Relaxed point defects in CsCu2I3 (Cmcm)

Each is one defect in a periodic cell, named by the atoms that it adds and removes. Nearby atoms may have rearranged, and its site needn't be the most stable one. Unless it was free, the lattice is the bulk crystal's, which may come from another functional.

One I vacancy (Cs8Cu16I23, charge +1), loosely relaxed in r2SCAN+rVV10:
47
Lattice="-10.0779 0 6.1769 -10.0779 0 -6.1769 0 -13.0662 0" pbc="T T T"
I -9.954 -11.664 -4.635
I -12.257 -8.172 -4.625
I -7.824 -8.167 -4.625
Cs -10.179 -4.687 -4.625
Cu -13.792 -6.567 -3.293
Cu -6.34 -6.495 -3.317
Cu -11.607 -0.115 -2.888
Cu -9.264 -12.675 -2.355
I -17.21 -11.648 -1.553
I -12.824 -11.35 -1.604
I -5.042 -8.074 -1.569
I -7.798 -5.121 -1.553
Cs -4.992 -2.198 -1.575
I -10.042 -1.903 -1.579
I -7.135 -11.644 -1.548
I -2.751 -11.351 -1.492
Cs -9.995 -8.601 -1.542
I -15.12 -8.074 -1.527
I -12.363 -5.134 -1.533
Cs -15.068 -2.199 -1.518
Cu -11.273 -13.007 -0.328
Cu -1.527 -0.11 -0.201
Cu -8.703 -0.06 0.054
Cu -3.719 -6.576 0.203
Cu -16.413 -6.505 0.235
Cu -13.824 -6.507 0.23
Cu -6.348 -6.531 0.211
I -10.065 -11.446 1.54
Cs -5.011 -10.837 1.538
Cs -14.985 -10.722 1.541
I -7.822 -8.169 1.548
I -5.011 -4.733 1.546
I -15.137 -4.605 1.545
I -7.288 -1.625 1.546
I -2.812 -1.496 1.547
I -12.832 -1.238 1.537
I -12.228 -8.057 1.555
Cs -10.106 -4.467 1.552
Cu -13.825 -6.499 2.861
Cu -6.352 -6.524 2.881
Cu -8.708 -0.059 3.027
Cu -11.273 -13.008 3.407
Cs -9.999 -8.604 4.631
I -12.366 -5.133 4.622
I -7.801 -5.125 4.65
I -10.045 -1.905 4.659
Cu -9.255 -12.688 5.445

One I vacancy (Cs8Cu16I23, charge -1), relaxed in r2SCAN+rVV10:
47
Lattice="-10.0779 0 6.1769 -10.0779 0 -6.1769 0 -13.0662 0" pbc="T T T"
Cu -11.031 -12.371 -5.41
I -12.409 -8.139 -4.637
I -7.752 -8.146 -4.638
Cs -10.077 -3.826 -4.638
Cu -9.126 -12.371 -3.862
Cu -11.291 -0.063 -3.179
Cu -13.806 -6.668 -2.888
Cu -6.357 -6.675 -2.888
I -7.648 -11.574 -1.798
I -12.782 -11.631 -1.573
Cs -10.143 -8.657 -1.621
I -12.288 -4.996 -1.589
I -7.913 -5.03 -1.591
I -17.477 -11.61 -1.531
I -15.126 -8.494 -1.548
I -5.035 -8.508 -1.546
Cs -5.044 -2.331 -1.548
Cs -15.124 -2.162 -1.544
I -10.126 -1.663 -1.4
I -2.444 -11.584 -1.298
Cu -13.826 -6.601 -0.251
Cu -6.333 -6.601 -0.254
Cu -16.431 -6.669 -0.199
Cu -3.722 -6.671 -0.203
Cu -8.786 -13.036 0.137
Cu -18.94 -0.057 0.086
Cu -11.376 -0.002 0.236
I -10.09 -11.187 1.528
Cs -5.129 -11.111 1.511
I -12.357 -7.951 1.543
I -7.818 -7.953 1.529
I -5.04 -5.081 1.534
Cs -10.077 -4.313 1.539
I -7.139 -1.49 1.473
I -17.189 -1.414 1.531
Cs -15.034 -11.113 1.567
I -15.118 -5.082 1.551
I -13.006 -1.506 1.604
I -2.965 -1.421 1.551
Cu -8.779 -13.043 2.821
Cu -11.366 -13.038 2.945
Cu -13.823 -6.596 3.342
Cu -6.347 -6.605 3.32
I -10.014 -1.66 4.464
Cs -10.024 -8.668 4.702
I -12.242 -5.032 4.682
I -7.866 -5.003 4.676

One Cs vacancy (Cs7Cu16I24, charge -1), loosely relaxed in r2SCAN+rVV10:
47
Lattice="-10.0779 0 6.1769 -10.0779 0 -6.1769 0 -13.0662 0" pbc="T T T"
I -7.67 -8.167 -4.668
I -10.063 -11.209 -4.629
I -12.423 -8.249 -4.639
Cu -11.412 -13.008 -3.296
Cu -8.753 -13.02 -3.288
Cu -13.822 -6.546 -3.299
Cu -6.323 -6.549 -3.125
I -10.095 -1.688 -1.789
I -12.845 -11.529 -1.598
I -7.312 -11.524 -1.596
Cs -10.025 -8.476 -1.612
I -4.976 -8.178 -1.573
I -12.353 -5.125 -1.596
I -7.914 -5.049 -1.65
Cs -15.108 -2.255 -1.56
Cs -5.045 -2.283 -1.555
I -17.398 -11.507 -1.52
I -2.75 -11.5 -1.51
I -15.011 -8.211 -1.531
Cu -8.803 -0.053 -0.17
Cu -11.356 -0.043 -0.155
Cu -16.399 -6.551 -0.06
Cu -6.384 -6.518 -0.121
Cu -18.826 -13.01 0.195
Cu -1.332 -12.996 0.201
Cu -13.745 -6.523 0.195
Cu -3.758 -6.536 0.215
I -10.052 -11.486 1.533
Cs -15.016 -11.019 1.535
Cs -5.162 -11.013 1.529
I -12.235 -8.16 1.535
I -15.175 -4.789 1.513
Cs -10.107 -4.437 1.535
I -12.749 -1.522 1.541
I -7.428 -1.53 1.532
I -17.143 -1.388 1.538
I -3.01 -1.397 1.524
I -7.775 -8.018 1.566
I -5.182 -4.83 1.569
Cu -13.755 -6.519 2.865
Cu -11.357 -0.027 3.235
Cu -8.799 -0.047 3.242
Cu -6.385 -6.519 3.297
Cs -10.054 -8.469 4.678
I -12.38 -5.113 4.658
I -7.95 -5.021 4.733
I -10.1 -1.672 4.856

One Cu vacancy (Cs8Cu15I24, charge -1), loosely relaxed in r2SCAN+rVV10:
47
Lattice="-10.0779 0 6.1769 -10.0779 0 -6.1769 0 -13.0662 0" pbc="T T T"
I -9.98 -11.459 -4.708
I -12.316 -8.045 -4.659
Cs -10.026 -4.206 -4.651
I -7.833 -8.032 -4.637
Cu -11.351 -13.035 -3.16
Cu -13.798 -6.533 -3.094
Cu -6.349 -6.505 -3.087
Cu -8.742 -0.004 -3.079
I -17.292 -11.562 -1.684
I -12.88 -11.572 -1.563
I -2.861 -11.574 -1.588
Cs -10.114 -8.768 -1.594
I -5.047 -8.224 -1.558
I -12.323 -4.999 -1.556
I -7.313 -11.509 -1.486
I -15.1 -8.224 -1.545
I -7.852 -5.015 -1.536
Cs -4.99 -2.136 -1.516
Cs -15.261 -1.988 -1.513
I -10.111 -1.683 -1.542
Cu -11.4 -13.064 0.001
Cu -1.364 -13.062 -0.005
Cu -16.412 -6.531 -0.002
Cu -13.795 -6.53 -0.004
Cu -6.349 -6.53 -0.005
Cu -3.736 -6.529 -0.007
Cu -8.789 0.001 0.015
I -10.116 -11.374 1.539
Cs -15.271 -11.078 1.493
Cs -4.989 -10.925 1.5
I -12.326 -8.064 1.547
I -7.858 -8.038 1.526
I -15.1 -4.838 1.537
I -7.303 -1.563 1.478
I -12.872 -1.501 1.55
I -5.045 -4.841 1.551
Cs -10.107 -4.303 1.581
I -2.856 -1.493 1.569
I -17.293 -1.495 1.664
Cu -8.739 -13.062 3.067
Cu -6.348 -6.557 3.082
Cu -13.799 -6.529 3.088
Cu -11.351 -0.034 3.147
Cs -10.029 -8.851 4.64
I -12.312 -5.013 4.645
I -7.834 -5.029 4.628
I -9.981 -1.602 4.697

One interstitial I atom (Cs8Cu16I25, charge -1), loosely relaxed in r2SCAN+rVV10:
49
Lattice="-10.0779 0 6.1769 -10.0779 0 -6.1769 0 -13.0662 0" pbc="T T T"
I -9.934 -11.256 -4.674
I -12.44 -8.233 -4.66
I -8.089 -7.829 -4.616
Cs -10.458 -4.746 -4.644
I -7.902 -2.215 -4.639
Cu -11.354 -13.004 -3.345
Cu -13.798 -6.484 -3.298
Cu -6.348 -6.406 -3.3
Cu -8.686 -0.123 -3.349
Cs -5.039 -2.013 -1.716
I -17.39 -11.654 -1.596
I -12.843 -11.651 -1.595
I -7.329 -11.658 -1.591
I -2.753 -11.654 -1.592
Cs -10.111 -8.844 -1.564
I -7.773 -5.026 -1.555
I -10.126 -1.54 -1.585
I -15.12 -8.041 -1.548
I -5.045 -7.99 -1.546
I -12.338 -5.103 -1.55
Cs -15.115 -2.065 -1.502
Cu -8.851 -13.023 0.153
Cu -1.227 -13.021 0.152
Cu -16.432 -6.451 0.197
Cu -13.804 -6.457 0.198
Cu -6.376 -6.443 0.204
Cu -3.71 -6.446 0.203
Cu -18.694 -0.112 0.223
Cu -11.536 -0.11 0.227
I -10.22 -11.257 1.503
Cs -5.041 -11.207 1.491
I -7.72 -8.232 1.514
Cs -9.711 -4.752 1.532
I -15.116 -4.631 1.499
I -12.25 -2.217 1.538
I -7.289 -1.565 1.48
I -2.793 -1.56 1.479
I -15.119 -0.063 1.462
Cs -15.13 -9.862 1.563
I -12.081 -7.847 1.562
I -5.039 -4.655 1.559
Cu -8.802 -13.007 2.832
Cu -11.472 -0.122 2.831
Cu -6.369 -6.478 2.88
Cu -13.811 -6.41 2.876
Cs -10.05 -8.843 4.612
I -7.823 -5.093 4.628
I -12.384 -5.031 4.618
I -10.032 -1.541 4.593

One interstitial Cs atom (Cs9Cu16I24, charge +1), loosely relaxed in r2SCAN+rVV10:
49
Lattice="-10.0779 0 6.1769 -10.0779 0 -6.1769 0 -13.0662 0" pbc="T T T"
I -10.268 -11.398 -4.668
I -12.326 -8.159 -4.697
I -7.701 -2.091 -4.685
I -8.046 -7.743 -4.595
Cs -10.33 -4.62 -4.631
Cu -13.751 -6.453 -3.393
Cu -8.867 -0.131 -3.382
Cu -6.329 -6.494 -2.922
Cu -11.471 -0.001 -2.942
I -7.26 -11.689 -1.849
I -15.123 -8.089 -1.739
Cs -10.145 -8.795 -1.566
I -12.321 -5.075 -1.609
Cs -15.082 -2.362 -1.613
I -10.044 -1.683 -1.564
I -7.839 -4.94 -1.512
Cs -5.018 -2.266 -1.534
I -5.054 -8.179 -1.381
I -17.326 -11.685 -1.306
I -12.958 -11.658 -1.289
Cu -1.362 -0.021 -0.204
Cu -13.829 -6.504 -0.058
Cu -8.68 -0.008 -0.065
Cu -16.41 -6.495 -0.049
Cu -6.421 -6.417 0.131
Cu -3.674 -6.444 0.093
Cu -18.945 -0.132 0.194
Cu -11.299 -0.12 0.169
Cs -15.14 -12.949 1.495
I -9.954 -11.362 1.505
Cs -5.034 -11.093 1.525
Cs -15.13 -9.619 1.515
I -7.833 -8.149 1.488
I -5.016 -4.657 1.482
Cs -9.838 -4.61 1.534
I -12.469 -2.069 1.491
I -7.202 -1.457 1.524
I -2.789 -1.434 1.514
I -12.122 -7.756 1.583
I -15.105 -4.922 1.59
Cu -6.398 -6.433 2.786
Cu -11.319 -0.124 2.828
Cu -8.714 -13.055 3.095
Cu -13.797 -6.504 3.29
I -12.935 -11.675 4.315
Cs -10.011 -8.798 4.624
I -7.806 -5.049 4.564
I -10.047 -1.694 4.557
I -12.28 -4.962 4.663

One interstitial Cu atom (Cs8Cu17I24, charge +1), relaxed in r2SCAN+rVV10:
49
Lattice="-10.0779 0 6.1769 -10.0779 0 -6.1769 0 -13.0662 0" pbc="T T T"
I -9.972 -11.532 -4.651
I -12.313 -7.964 -4.651
I -7.777 -7.966 -4.66
Cs -10.07 -4.539 -4.644
Cu -11.381 -0.028 -2.968
Cu -6.398 -6.587 -2.85
Cu -13.802 -6.543 -2.945
Cu -8.799 -13.03 -2.793
Cs -15.119 -2.047 -1.799
I -17.309 -11.473 -1.637
I -12.909 -11.461 -1.632
Cs -10.072 -8.652 -1.554
I -15.111 -8.374 -1.581
I -12.342 -4.87 -1.574
I -7.823 -4.885 -1.553
I -10.077 -1.859 -1.567
I -7.23 -11.471 -1.502
I -2.834 -11.467 -1.5
I -5.036 -8.366 -1.536
Cs -5.045 -2.053 -1.313
Cu -18.896 -13.006 -0.356
Cu -11.326 -13.006 -0.357
Cu -16.464 -6.571 -0.29
Cu -13.77 -6.565 -0.293
Cu -6.362 -6.544 -0.195
Cu -3.72 -6.536 -0.19
Cu -8.765 -0.023 -0.181
Cu -1.304 -0.02 -0.173
I -10.174 -11.533 1.524
Cs -15.109 -10.903 1.526
Cs -5.031 -10.818 1.526
I -12.375 -7.953 1.522
I -7.834 -7.965 1.535
I -15.119 -5.037 1.532
I -5.047 -4.968 1.529
Cs -10.092 -4.541 1.535
Cu -15.113 -2.463 1.537
I -17.416 -1.465 1.516
I -12.811 -1.46 1.519
I -7.404 -1.519 1.518
I -2.684 -1.504 1.518
Cu -8.769 -0.031 3.206
Cu -13.762 -6.572 3.331
Cu -6.36 -6.545 3.26
Cu -11.343 -13.028 3.388
Cs -10.073 -8.66 4.622
I -12.34 -4.869 4.628
I -7.822 -4.872 4.613
I -10.075 -1.857 4.616
